Relaxed point defects in PbBiCuO2S (P4/nmm)

Each is one defect in a periodic cell, named by the atoms that it adds and removes. Nearby atoms may have rearranged, and its site needn't be the most stable one. Unless it was free, the lattice is the bulk crystal's, which may come from another functional.

O in place of one Pb atom (Bi16Cu16O33Pb15S16, charge -4), loosely relaxed in r2SCAN+rVV10:
96
Lattice="7.7775 7.7775 0 -7.7775 7.7775 0 0 0 13.6116" pbc="T T T"
O 0.971 0.975 1.1
Pb -0.862 2.805 1.207
Pb 2.801 2.802 1.209
Pb -4.969 6.913 1.211
Pb 6.911 6.911 1.211
Pb -0.997 6.777 1.305
Pb 2.943 6.778 1.305
Pb -0.998 10.722 1.306
Pb 2.943 10.722 1.301
O -0.973 4.877 2.528
O 2.917 4.878 2.529
O -2.9 6.8 2.52
O 0.972 6.821 2.505
O 4.844 6.801 2.521
O -0.957 8.75 2.508
O 2.901 8.751 2.51
O -2.902 10.698 2.519
O 0.973 10.681 2.505
O 4.845 10.698 2.52
O -0.975 12.623 2.529
O 2.919 12.621 2.53
O 0.97 3.098 2.555
O -4.681 8.747 2.555
O 6.623 8.749 2.557
O 0.971 14.401 2.551
Bi 0.97 0.971 3.43
Bi -2.917 4.861 3.725
Bi 4.856 4.859 3.723
Bi 0.97 4.911 3.808
Bi -2.868 8.75 3.807
Bi 0.969 8.75 3.772
Bi 4.808 8.75 3.81
Bi 0.969 12.59 3.81
S -0.976 2.913 5.379
S 2.908 2.91 5.376
S -4.869 6.811 5.375
S -0.967 6.821 5.399
S 2.905 6.818 5.399
S 6.802 6.81 5.379
S -0.967 10.68 5.399
S 2.904 10.683 5.398
Cu 0.968 2.917 6.738
Cu 0.968 14.579 6.739
Cu -2.902 2.949 6.77
Cu -1 4.843 6.787
Cu 2.934 4.835 6.784
Cu -4.843 4.888 6.784
Cu -2.938 6.778 6.766
Cu 0.972 6.836 6.784
Cu 4.876 6.772 6.769
Cu -4.86 8.748 6.761
Cu 6.784 8.749 6.762
Cu -0.945 8.751 6.816
Cu 2.884 8.751 6.813
Cu -2.939 10.719 6.767
Cu 0.972 10.663 6.784
Cu -1 12.657 6.787
S 0.97 4.885 8.149
S 0.971 12.614 8.149
S 0.969 0.972 8.187
S -2.919 4.865 8.195
S 4.858 4.857 8.195
S -2.897 8.75 8.155
S 0.973 8.751 8.229
S 4.834 8.75 8.154
Bi -0.996 6.778 9.785
Bi 2.945 6.776 9.785
Bi -0.996 10.723 9.786
Bi 2.944 10.725 9.786
Bi -0.895 2.839 9.85
Bi -4.935 6.886 9.856
Bi 6.883 6.882 9.851
Bi -4.935 10.613 9.854
O 0.971 3.003 11.01
O 0.973 6.791 11.027
O -0.984 8.75 11.035
O 2.932 8.75 11.033
O 6.717 8.75 11.013
O -4.776 8.75 11.025
O 0.972 10.709 11.027
O 0.97 14.497 11.007
O -2.925 2.939 11.069
O -4.84 4.854 11.077
O -0.992 4.872 11.076
O 2.936 4.868 11.077
O -2.908 6.787 11.07
O 4.852 6.784 11.07
O -2.908 10.712 11.071
O -0.993 12.629 11.077
Pb 0.974 8.75 12.227
Pb 0.971 4.82 12.265
Pb -2.916 4.862 12.297
Pb 4.86 4.86 12.296
Pb -2.953 8.75 12.267
Pb 4.899 8.751 12.264
Pb 0.972 12.681 12.26

S in place of one Bi atom (Bi15Cu16O32Pb16S17, charge +1), loosely relaxed in r2SCAN+rVV10:
96
Lattice="7.7775 7.7775 0 -7.7775 7.7775 0 0 0 13.6116" pbc="T T T"
Pb -1.077 3.016 1.332
Pb -4.825 6.77 1.272
Pb -1.001 10.721 1.32
Pb -0.986 6.824 1.365
Pb 2.893 6.826 1.381
Pb -4.832 10.69 1.352
Pb 2.895 10.701 1.365
Pb -0.967 14.548 1.351
O -4.654 8.721 2.316
O 1.001 14.366 2.314
O -0.889 4.817 2.55
O 4.896 10.589 2.543
O 0.927 10.747 2.545
O -2.943 10.768 2.544
O -4.781 4.807 2.616
O 2.831 4.88 2.605
O -2.869 6.726 2.616
O 0.93 6.876 2.618
O 4.842 6.889 2.597
O -1.031 8.792 2.55
O 2.836 8.783 2.627
O -1.046 12.661 2.55
O -0.765 1.007 2.847
O 0.923 2.701 2.832
S 0.439 1.501 3.7
Bi 4.852 4.869 3.846
Bi -3.063 8.757 3.782
Bi 0.828 8.889 3.842
Bi 0.966 12.777 3.784
Bi -2.952 4.898 3.87
Bi 4.621 8.735 3.948
Bi 0.986 5.096 3.95
S -0.851 2.784 5.416
S -4.809 6.75 5.356
S -0.934 6.735 5.441
S 2.899 6.798 5.419
S 2.983 10.648 5.431
S -4.807 10.69 5.395
S -0.954 10.678 5.413
S -0.966 14.511 5.406
Cu -6.781 6.852 6.712
Cu 1.014 2.94 6.755
Cu 2.994 4.841 6.819
Cu -4.862 4.924 6.849
Cu 4.88 6.727 6.783
Cu -2.961 6.815 6.821
Cu 6.783 8.695 6.758
Cu -4.904 8.766 6.757
Cu -1.002 8.773 6.809
Cu 4.882 10.633 6.846
Cu -2.911 10.691 6.772
Cu 0.974 10.735 6.778
Cu -0.936 12.646 6.815
Cu -0.915 4.854 6.859
Cu 0.968 6.865 6.854
Cu 2.861 8.763 6.861
S -2.836 4.773 8.113
S 1.044 4.834 8.167
S -6.777 8.707 8.185
S -2.909 8.705 8.189
S 4.877 8.663 8.162
S 0.961 8.76 8.208
S -2.868 12.589 8.238
S 1.024 12.616 8.201
Bi -0.946 2.891 9.78
Bi -4.88 6.828 9.772
Bi -0.966 6.819 9.78
Bi 2.931 6.794 9.782
Bi -4.844 10.688 9.77
Bi -0.97 10.696 9.773
Bi 2.902 10.688 9.779
Bi -0.96 14.567 9.766
O 0.989 2.9 11.036
O -4.839 4.838 11.034
O -0.955 4.837 11.008
O 2.926 4.85 11.042
O -6.788 6.791 11.028
O -2.899 6.782 11.029
O 0.982 6.793 11.023
O 4.874 6.795 11.033
O -4.85 8.73 11.033
O -0.966 8.733 11.04
O 2.927 8.733 11.034
O 6.82 8.73 11.04
O -2.908 10.683 11.034
O 0.984 10.681 11.035
O 4.883 10.67 11.003
O -0.962 12.628 11.039
Pb -2.899 4.839 12.231
Pb 0.976 4.852 12.249
Pb -6.793 8.735 12.26
Pb -2.909 8.733 12.256
Pb 0.982 8.735 12.251
Pb 4.867 8.741 12.254
Pb -2.908 12.629 12.257
Pb 0.988 12.626 12.253

Cu in place of one O atom (Bi16Cu17O31Pb16S16, charge +1), loosely relaxed in r2SCAN+rVV10:
96
Lattice="7.7775 7.7775 0 -7.7775 7.7775 0 0 0 13.6116" pbc="T T T"
Pb -1.062 2.99 1.253
Pb 2.914 6.628 1.276
Pb 6.719 6.731 1.252
Pb -0.902 6.751 1.266
Pb -0.9 10.748 1.267
Pb 2.913 10.877 1.267
Pb -4.864 7.108 1.565
Pb -4.864 10.383 1.569
O 2.915 8.753 2.349
O -0.722 8.749 2.405
O 6.546 8.749 2.359
O -2.994 3.012 2.538
O 1.043 6.717 2.54
O 4.786 6.712 2.538
O 1.045 10.783 2.541
O 0.79 2.862 2.554
O 2.914 4.675 2.567
O -0.978 4.868 2.554
O -4.863 5.044 2.571
O -2.75 6.874 2.575
O -2.752 10.622 2.578
O -0.98 12.629 2.555
O 0.79 14.633 2.552
Bi 1.15 8.75 3.727
Bi 4.688 8.75 3.709
Bi 0.961 4.797 3.793
Bi -2.921 4.932 3.798
Bi -2.921 12.571 3.798
Bi 0.961 12.705 3.794
Bi 0.382 0.973 3.884
Bi -2.339 8.749 3.926
Cu -4.873 8.727 4.105
S 2.926 6.812 5.345
S 2.928 10.68 5.347
S -1.028 2.913 5.414
S 2.92 2.92 5.414
S -4.857 6.788 5.422
S -0.905 6.801 5.418
S 6.747 6.808 5.41
S -0.905 10.699 5.422
Cu 0.944 2.925 6.765
Cu -2.875 6.789 6.763
Cu 1.036 6.841 6.785
Cu 4.82 6.844 6.793
Cu -4.866 8.747 6.81
Cu 2.931 8.743 6.799
Cu 1.035 10.649 6.787
Cu 4.823 10.646 6.796
Cu -2.88 10.712 6.762
Cu 0.937 14.575 6.765
Cu -0.965 4.851 6.885
Cu 2.919 4.924 6.855
Cu -0.909 8.747 6.88
Cu 6.754 8.748 6.871
Cu 2.923 12.557 6.856
Cu -0.972 12.654 6.887
S -2.899 8.749 8.147
S 0.982 12.632 8.146
S 0.96 0.971 8.159
S -2.913 4.854 8.151
S 0.982 4.865 8.153
S 4.86 4.866 8.156
S 1.021 8.746 8.218
S 4.836 8.746 8.228
Bi -0.994 2.911 9.792
Bi -4.861 6.819 9.752
Bi -0.947 6.806 9.781
Bi 2.919 6.808 9.795
Bi 6.783 6.809 9.793
Bi -4.86 10.677 9.753
Bi -0.947 10.69 9.779
Bi 2.918 10.689 9.793
O 0.967 2.894 11
O 2.916 4.831 11.012
O -4.862 4.887 11.01
O -0.971 4.859 11.035
O -6.811 6.824 10.998
O -2.908 6.825 10.986
O -4.859 8.747 11.027
O -0.948 8.748 11.029
O 2.915 8.749 11.045
O 6.778 8.748 11.046
O -2.907 10.671 10.987
O 0.983 10.706 11.05
O -0.97 12.636 11.033
O -2.928 2.931 11.06
O 0.983 6.792 11.051
O 4.85 6.789 11.061
Pb 0.99 4.813 12.246
Pb -2.937 4.913 12.245
Pb -2.914 8.747 12.249
Pb -2.933 12.584 12.245
Pb 0.991 12.684 12.249
Pb -6.804 8.746 12.257
Pb 0.978 8.75 12.269
Pb 4.845 8.749 12.278

Cu in place of one O atom (Bi16Cu17O31Pb16S16, charge +3), loosely relaxed in r2SCAN+rVV10:
96
Lattice="7.7775 7.7775 0 -7.7775 7.7775 0 0 0 13.6116" pbc="T T T"
Pb 2.92 6.787 1.193
Pb 2.918 10.72 1.193
Pb -0.966 2.921 1.278
Pb 2.917 2.918 1.34
Pb -4.863 6.808 1.332
Pb -0.978 6.802 1.274
Pb -0.974 10.702 1.273
Pb -0.961 14.584 1.271
O 2.917 4.834 2.407
O -4.861 4.898 2.411
O 2.917 8.753 2.407
O -0.973 4.863 2.498
O 1.01 6.791 2.465
O 4.827 6.791 2.465
O -2.97 6.967 2.54
O -0.833 8.753 2.484
O 6.669 8.752 2.492
O -2.963 10.548 2.545
O 1.011 10.717 2.469
O 4.822 10.715 2.469
O -0.966 12.644 2.498
O 1.021 2.767 2.552
O -6.752 6.968 2.55
Bi 0.986 4.904 3.747
Bi 4.85 4.906 3.747
Bi 1.089 8.751 3.72
Bi 4.742 8.751 3.721
Bi -2.928 4.82 3.751
Bi 0.989 12.599 3.753
Bi -2.496 8.75 3.946
Bi 0.553 0.973 3.954
S -1.021 2.966 5.336
S -0.934 6.769 5.335
S 2.915 6.766 5.309
S 6.764 6.764 5.339
Cu -4.855 8.779 5.296
S -0.929 10.736 5.335
S 2.915 10.735 5.307
S 2.917 3.145 5.36
S -4.859 6.626 5.378
Cu -0.803 8.741 6.676
Cu 6.635 8.748 6.664
Cu 1.04 2.934 6.76
Cu -0.975 4.862 6.816
Cu -6.745 6.783 6.767
Cu -2.96 6.779 6.763
Cu 1.01 6.804 6.765
Cu 4.826 6.806 6.767
Cu 2.918 8.733 6.76
Cu -2.968 10.712 6.754
Cu 1.012 10.671 6.762
Cu 4.824 10.675 6.765
Cu -0.973 12.633 6.816
Cu 2.913 4.968 6.955
Cu 2.914 12.499 6.951
Cu -4.864 8.675 7.708
S 0.777 0.985 8.078
S -2.726 8.762 8.079
S -2.894 4.852 8.172
S 0.942 4.87 8.172
S 1.017 8.746 8.157
S 4.825 8.747 8.156
S -2.889 12.647 8.171
S 0.948 12.629 8.171
Bi -0.991 2.917 9.778
Bi 2.92 2.955 9.82
Bi -4.859 6.737 9.836
Bi -0.956 6.796 9.78
Bi 2.918 6.823 9.792
Bi 6.787 6.796 9.778
Bi -0.956 10.693 9.776
Bi 2.918 10.665 9.799
O -2.909 2.916 11.04
O 0.971 2.916 11.017
O -0.971 4.855 11.041
O -2.914 6.789 11.028
O 0.965 6.801 11.037
O 4.865 6.803 11.036
O -4.86 8.742 11.023
O -0.975 8.747 11.02
O 6.807 8.746 11.019
O -2.917 10.697 11.019
O 0.961 10.694 11.039
O -0.974 12.634 11.04
O 0.968 14.567 11.026
O 2.914 4.881 11.054
O 2.915 8.75 11.062
O 2.914 12.602 11.082
Pb 0.967 0.967 12.243
Pb -2.912 8.747 12.243
Pb -2.91 12.636 12.248
Pb -2.899 4.853 12.268
Pb 0.962 4.854 12.253
Pb 0.947 8.746 12.262
Pb 4.883 8.746 12.259
Pb 0.951 12.632 12.274

Cu in place of one O atom (Bi16Cu17O31Pb16S16, charge -1), loosely relaxed in r2SCAN+rVV10:
96
Lattice="7.7775 7.7775 0 -7.7775 7.7775 0 0 0 13.6116" pbc="T T T"
Pb -4.685 6.394 0.841
Pb -0.974 6.827 1.303
Pb 6.825 6.9 1.339
Pb 2.965 10.643 1.312
Pb -1.004 10.719 1.295
Pb -0.899 2.852 1.431
Pb 2.913 6.818 1.358
Pb -4.925 10.607 1.378
O -6.639 6.646 2.207
Cu -5.419 8.195 2.416
O -0.953 4.88 2.538
O -2.934 6.745 2.458
O -1.025 8.774 2.521
O 0.952 10.722 2.487
O -2.941 10.756 2.522
O -0.982 12.697 2.506
O -2.857 2.867 2.57
O 2.892 4.904 2.595
O 4.844 6.847 2.576
O 0.947 6.86 2.552
O 2.9 8.761 2.615
O 2.998 12.534 2.555
O -0.918 0.93 2.743
O 0.958 2.987 2.735
Bi -3.096 8.74 3.704
Bi 1.038 12.696 3.684
Bi -2.892 4.867 3.791
Bi 4.865 4.887 3.797
Bi 0.968 4.968 3.845
Bi 0.882 8.822 3.806
Bi 4.823 8.744 3.863
Bi 0.837 1.23 4.295
S -4.845 6.782 5.414
S 2.916 6.829 5.435
S -1.003 6.868 5.403
S -0.985 10.747 5.373
S 2.884 10.691 5.416
S -0.946 14.567 5.431
S 2.947 2.962 5.464
S -1.061 3.087 5.524
Cu -6.765 6.783 6.837
Cu -2.935 6.823 6.815
Cu 4.877 6.801 6.793
Cu 0.95 6.866 6.787
Cu -4.814 8.744 6.802
Cu -0.987 8.812 6.766
Cu 2.873 8.769 6.826
Cu 6.768 8.761 6.842
Cu -2.871 10.691 6.829
Cu 0.937 10.723 6.763
Cu -0.931 12.641 6.826
Cu 2.917 12.634 6.81
Cu 0.986 2.988 6.851
Cu 2.931 4.911 6.854
Cu -0.966 5.021 6.896
Cu 4.779 10.687 6.85
S -2.93 4.876 8.227
S 0.997 4.913 8.224
S 4.852 8.731 8.207
S -6.785 8.765 8.169
S -2.902 8.75 8.226
S 0.946 8.776 8.213
S -2.891 12.644 8.208
S 1.001 12.634 8.233
Bi -0.923 2.887 9.749
Bi -4.812 6.753 9.843
Bi -0.958 6.825 9.793
Bi 2.923 6.813 9.801
Bi -4.831 10.676 9.807
Bi -0.975 10.684 9.786
Bi 2.918 10.682 9.79
Bi -0.945 14.559 9.794
O -0.931 0.952 11.032
O 0.998 2.901 11.046
O -0.91 4.843 10.959
O 4.871 6.81 11.042
O 4.903 10.643 10.975
O 0.971 10.681 11.033
O -0.988 12.632 11.025
O 2.92 4.872 11.057
O -2.892 6.773 11.117
O 0.977 6.823 11.058
O -4.834 8.737 11.063
O -0.976 8.756 11.055
O 2.921 8.753 11.074
O -2.921 10.7 11.059
O 2.958 12.584 11.098
O 1.004 14.544 11.069
Pb -2.806 4.754 12.261
Pb 0.977 4.847 12.272
Pb 4.863 4.867 12.278
Pb -6.775 8.731 12.292
Pb 4.901 8.746 12.253
Pb -2.912 8.758 12.326
Pb 0.962 8.759 12.284
Pb 0.959 12.599 12.292

Cu in place of one O atom (Bi16Cu17O31Pb16S16, charge -3), loosely relaxed in r2SCAN+rVV10:
96
Lattice="7.7775 7.7775 0 -7.7775 7.7775 0 0 0 13.6116" pbc="T T T"
Pb -4.85 6.494 0.428
Pb -0.959 2.961 1.311
Pb 2.921 6.783 1.308
Pb -1.173 6.91 1.325
Pb -0.969 10.739 1.323
Pb 2.931 10.712 1.256
Pb -0.763 14.67 1.328
Pb -4.857 10.498 1.382
O -4.835 4.885 2.426
O -1.069 4.953 2.51
O 0.932 6.856 2.488
O 4.91 6.85 2.486
Cu -4.851 8.042 2.457
O 2.927 8.742 2.523
O 1.001 10.703 2.512
O 4.861 10.691 2.513
O -0.869 12.723 2.523
O -0.932 1.025 2.59
O 0.932 3.043 2.61
O 2.923 4.925 2.601
O -0.987 8.818 2.609
O -2.869 10.811 2.61
O -6.683 6.926 2.696
O -3.011 6.955 2.729
Bi 1.085 12.754 3.75
Bi -2.993 4.976 3.761
Bi 0.962 4.986 3.779
Bi 4.889 4.979 3.778
Bi 1 8.796 3.77
Bi 4.88 8.792 3.765
Bi 0.946 1.146 3.975
Bi -2.838 8.915 3.99
S -1.006 2.993 5.446
S -0.987 6.841 5.437
S 2.918 6.829 5.39
S 6.82 6.836 5.424
S 2.913 10.679 5.398
S 2.901 2.99 5.476
S -4.859 6.792 5.475
S -0.945 10.764 5.455
Cu -0.975 1.018 6.82
Cu 0.937 2.948 6.849
Cu 2.914 4.938 6.848
Cu -6.792 6.794 6.807
Cu -2.93 6.776 6.828
Cu 0.957 6.832 6.774
Cu 4.888 6.824 6.768
Cu 2.923 8.742 6.802
Cu -4.866 8.802 6.835
Cu -0.969 8.799 6.846
Cu -2.89 10.729 6.843
Cu 1.012 10.676 6.802
Cu 4.825 10.677 6.793
Cu 2.891 12.609 6.85
Cu -0.984 4.915 6.852
Cu -0.968 12.703 6.853
S -2.932 4.834 8.216
S 0.979 4.89 8.213
S 4.844 4.89 8.208
S -6.8 8.734 8.206
S -2.934 8.737 8.203
S 0.983 8.724 8.2
S 4.858 8.724 8.195
S 0.962 12.62 8.218
Bi -0.956 2.866 9.776
Bi -1.01 6.754 9.815
Bi 2.913 6.787 9.819
Bi -4.871 10.633 9.825
Bi -1.002 10.636 9.768
Bi 2.909 10.642 9.789
Bi -0.947 14.531 9.808
Bi -4.867 6.69 9.896
O 0.985 2.908 11.044
O -0.936 4.829 11.001
O -1 8.71 11.045
O 6.821 8.713 11.04
O 0.943 10.595 10.955
O 4.872 10.596 10.955
O -2.951 10.673 11.035
O -1.032 12.592 10.987
O 2.913 4.856 11.076
O -2.921 6.727 11.104
O 0.96 6.797 11.059
O 4.863 6.792 11.062
O -4.875 8.69 11.112
O 2.911 8.72 11.099
O 2.906 12.517 11.091
O 0.947 14.501 11.101
Pb 0.962 4.827 12.29
Pb 0.931 8.736 12.282
Pb 4.892 8.735 12.277
Pb -2.912 12.598 12.291
Pb -2.866 4.726 12.382
Pb -6.813 8.716 12.367
Pb -2.925 8.719 12.367
Pb 0.914 12.512 12.378

Cu in place of one O atom (Bi16Cu17O31Pb16S16, charge +2, atomic moments summing to 0.5 μB), relaxed in r2SCAN+rVV10:
96
Lattice="7.7775 7.7775 0 -7.7775 7.7775 0 0 0 13.6116" pbc="T T T"
Pb 2.916 6.722 1.212
Pb 2.915 10.78 1.213
Pb -0.996 2.934 1.256
Pb -0.951 6.79 1.261
Pb 6.785 6.79 1.253
Pb -4.865 6.982 1.339
Pb -4.863 10.517 1.347
Pb -0.948 10.715 1.252
O 2.917 4.759 2.439
O -4.864 4.967 2.439
O 2.916 8.751 2.376
O 0.944 2.817 2.538
O -0.973 4.862 2.486
O 1.019 6.769 2.471
O 4.814 6.768 2.469
O -6.829 6.914 2.539
O -2.898 6.912 2.533
O -0.817 8.754 2.458
O 6.648 8.75 2.458
O -2.889 10.597 2.533
O 1.019 10.735 2.473
O 4.812 10.735 2.47
O -0.967 12.642 2.486
Bi -2.941 4.868 3.724
Bi 0.992 4.857 3.726
Bi 4.84 4.855 3.726
Bi 1.099 8.75 3.708
Bi 4.728 8.751 3.708
Bi 0.993 12.644 3.729
Bi 0.561 0.973 3.898
Bi -2.514 8.75 3.89
S -1.006 2.933 5.339
S -0.944 6.789 5.338
S 2.917 6.796 5.32
S 6.773 6.789 5.341
Cu -4.865 8.778 5.269
S -0.94 10.708 5.338
S 2.916 10.71 5.319
S 2.924 3.14 5.394
S -4.854 6.627 5.399
Cu -0.814 8.741 6.687
Cu 6.646 8.743 6.691
Cu 1.011 2.93 6.758
Cu -0.971 4.851 6.791
Cu -6.77 6.781 6.76
Cu -2.936 6.778 6.765
Cu 1.015 6.82 6.753
Cu 4.825 6.821 6.757
Cu 2.918 8.744 6.776
Cu -2.935 10.704 6.76
Cu 1.012 10.667 6.754
Cu 4.827 10.665 6.755
Cu -0.968 12.634 6.79
Cu 2.918 4.987 6.963
Cu 2.918 12.497 6.951
Cu -4.858 8.675 7.688
S 0.789 0.979 8.104
S -2.728 8.754 8.11
S -2.884 4.84 8.169
S 0.939 4.881 8.167
S 1.008 8.749 8.181
S 4.83 8.749 8.183
S 0.945 12.62 8.167
S -2.877 12.658 8.167
Bi -0.999 2.922 9.788
Bi 2.92 2.952 9.818
Bi -4.86 6.746 9.835
Bi -0.946 6.793 9.788
Bi 2.917 6.821 9.801
Bi 6.779 6.793 9.788
Bi -0.945 10.7 9.788
Bi 2.915 10.671 9.807
O 0.97 2.912 11.019
O -0.969 4.856 11.044
O -2.913 6.797 11.024
O 0.972 6.803 11.048
O -4.862 8.746 11.03
O -0.966 8.748 11.034
O 6.797 8.748 11.037
O -2.915 10.694 11.018
O -0.973 12.637 11.043
O 0.967 14.578 11.026
O -2.915 2.915 11.053
O 2.917 4.876 11.058
O 4.86 6.802 11.05
O 2.917 8.75 11.058
O 0.968 10.695 11.051
O 2.914 12.611 11.081
Pb -2.909 8.749 12.242
Pb 0.961 0.969 12.252
Pb 0.971 4.843 12.267
Pb -2.907 4.87 12.277
Pb 0.959 8.748 12.271
Pb 4.872 8.745 12.275
Pb -2.914 12.622 12.269
Pb 0.959 12.649 12.281

Cu in place of one O atom (Bi16Cu17O31Pb16S16, charge -2, atomic moments summing to 0.5 μB), loosely relaxed in r2SCAN+rVV10:
96
Lattice="7.7775 7.7775 0 -7.7775 7.7775 0 0 0 13.6116" pbc="T T T"
Pb -4.95 6.452 0.539
Pb -0.967 2.959 1.335
Pb 2.919 6.777 1.325
Pb -0.965 10.743 1.349
Pb 2.937 10.696 1.273
Pb -0.807 14.668 1.334
Pb -1.141 6.912 1.363
Pb -4.841 10.505 1.407
O -4.802 4.876 2.439
O -1.057 4.943 2.529
O 4.908 6.848 2.494
O 0.931 6.853 2.504
Cu -4.797 8.079 2.492
O 2.927 8.738 2.545
O 1.011 10.718 2.526
O 4.868 10.677 2.524
O -0.874 12.729 2.535
O -0.922 1.012 2.595
O 0.931 3.038 2.602
O 2.924 4.916 2.614
O -6.632 6.899 2.585
O -0.967 8.825 2.628
O -2.86 10.811 2.626
O -2.982 6.95 2.741
Bi 1.089 12.76 3.738
Bi -2.976 4.972 3.784
Bi 0.963 4.973 3.793
Bi 4.888 4.975 3.794
Bi 1.015 8.802 3.795
Bi 4.884 8.788 3.782
Bi 0.967 1.159 3.962
Bi -2.803 8.917 4.017
S -0.999 2.986 5.443
S -0.978 6.839 5.449
S 2.92 6.828 5.398
S 6.836 6.837 5.416
S 2.915 10.679 5.403
S 2.89 2.991 5.468
S -4.85 6.791 5.461
S -0.939 10.768 5.455
Cu -0.972 1.014 6.819
Cu 0.937 2.95 6.849
Cu -0.988 4.909 6.849
Cu -6.776 6.806 6.804
Cu -2.934 6.777 6.836
Cu 0.967 6.823 6.788
Cu 4.892 6.832 6.767
Cu 2.93 8.744 6.809
Cu -4.871 8.798 6.817
Cu -0.966 8.798 6.85
Cu -2.898 10.726 6.823
Cu 1.013 10.676 6.809
Cu 4.833 10.68 6.792
Cu 2.904 12.614 6.847
Cu 2.907 4.93 6.852
Cu -0.968 12.71 6.851
S -2.93 4.833 8.224
S 0.969 4.886 8.224
S 4.843 4.888 8.196
S -6.798 8.738 8.21
S -2.94 8.741 8.198
S 0.986 8.722 8.206
S 4.865 8.733 8.203
S 0.967 12.621 8.214
Bi -1.017 10.627 9.74
Bi -0.961 2.873 9.772
Bi -1.004 6.76 9.805
Bi 2.913 6.787 9.809
Bi -4.878 10.641 9.804
Bi 2.902 10.639 9.778
Bi -0.964 14.536 9.789
Bi -4.89 6.701 9.87
O 0.937 10.591 10.942
O -1.045 12.588 10.948
O -0.952 4.832 11.017
O 0.957 6.794 11.049
O -1.011 8.706 11.035
O 6.815 8.721 11.036
O 4.873 10.621 10.991
O -2.957 10.663 11.026
O 0.976 2.907 11.053
O 2.909 4.853 11.066
O -2.946 6.734 11.105
O 4.862 6.793 11.054
O -4.889 8.697 11.082
O 2.914 8.724 11.087
O 2.89 12.53 11.083
O 0.938 14.503 11.101
Pb -2.892 4.749 12.319
Pb 0.965 4.836 12.288
Pb -6.821 8.722 12.325
Pb -2.941 8.727 12.337
Pb 0.926 8.729 12.264
Pb 4.882 8.726 12.274
Pb 0.88 12.496 12.324
Pb -2.916 12.595 12.27

Cu in place of one S atom (Bi16Cu17O32Pb16S15, charge -1), relaxed in r2SCAN+rVV10:
96
Lattice="7.7775 7.7775 0 -7.7775 7.7775 0 0 0 13.6116" pbc="T T T"
Pb -0.972 2.909 1.338
Pb -4.863 6.81 1.331
Pb -0.97 6.796 1.325
Pb 2.914 6.799 1.326
Pb 6.806 6.814 1.338
Pb -4.864 10.689 1.331
Pb -0.971 10.703 1.325
Pb 2.915 10.701 1.327
O -2.911 6.802 2.547
O 4.857 6.818 2.545
O -0.959 8.75 2.549
O -2.911 10.698 2.547
O 4.857 10.682 2.547
O -0.961 0.972 2.583
O 0.977 2.908 2.559
O -4.856 4.866 2.562
O -0.965 4.851 2.556
O 2.921 4.856 2.562
O -6.8 6.813 2.558
O 0.969 6.796 2.558
O -4.846 8.749 2.566
O 2.899 8.75 2.554
O 0.969 10.703 2.558
O -0.965 12.649 2.556
Bi 4.832 4.831 3.828
Bi -2.945 4.891 3.827
Bi 0.959 4.869 3.812
Bi -6.791 8.75 3.832
Bi -2.922 8.75 3.826
Bi 0.948 8.749 3.817
Bi 4.835 8.749 3.794
Bi 0.959 12.629 3.812
S -4.782 6.804 5.371
S -0.925 6.794 5.368
S 2.926 6.792 5.389
S -4.781 10.696 5.37
S -0.925 10.705 5.369
S 2.931 10.708 5.391
S -0.918 2.931 5.459
S -0.92 14.568 5.457
Cu 6.726 8.749 6.646
Cu 1.065 2.839 6.755
Cu -2.926 2.953 6.773
Cu 2.912 4.898 6.845
Cu -2.864 6.818 6.773
Cu 4.845 6.773 6.77
Cu -6.716 6.869 6.75
Cu -0.942 8.747 6.823
Cu 2.878 8.749 6.766
Cu -2.865 10.678 6.774
Cu 2.913 12.601 6.845
Cu -0.987 4.918 6.854
Cu 0.979 6.757 6.854
Cu -4.979 8.748 6.936
Cu 0.984 10.737 6.85
Cu -0.987 12.58 6.853
S 0.969 4.766 8.159
S -2.924 4.889 8.187
S -2.875 8.747 8.152
S 0.993 8.748 8.151
S 4.85 8.748 8.174
S -2.926 12.612 8.184
S 0.967 12.73 8.16
Cu 0.804 0.967 8.303
Bi -0.888 2.669 9.692
Bi -4.849 6.811 9.7
Bi 6.899 7.058 9.685
Bi -4.851 10.683 9.697
Bi -0.962 6.753 9.83
Bi 2.942 6.799 9.843
Bi -0.965 10.748 9.835
Bi 2.94 10.698 9.838
O 0.978 2.87 11.014
O 2.899 4.819 11.003
O -4.875 4.899 11.006
O -6.797 6.844 11.018
O -2.924 6.817 10.994
O -4.861 8.747 10.965
O -0.96 8.749 11.042
O 2.872 8.751 11.036
O -2.928 10.679 10.994
O -0.972 4.925 11.127
O 0.997 6.788 11.069
O 0.998 10.709 11.069
O 4.752 10.665 11.138
O -0.974 12.565 11.142
O 4.742 6.832 11.151
O 6.739 8.749 11.25
Pb -2.923 4.855 12.25
Pb -2.938 8.748 12.212
Pb 0.96 4.815 12.257
Pb 4.85 4.864 12.254
Pb -6.752 8.747 12.28
Pb 0.968 8.749 12.267
Pb 0.961 12.679 12.262
Pb 4.783 8.75 12.372
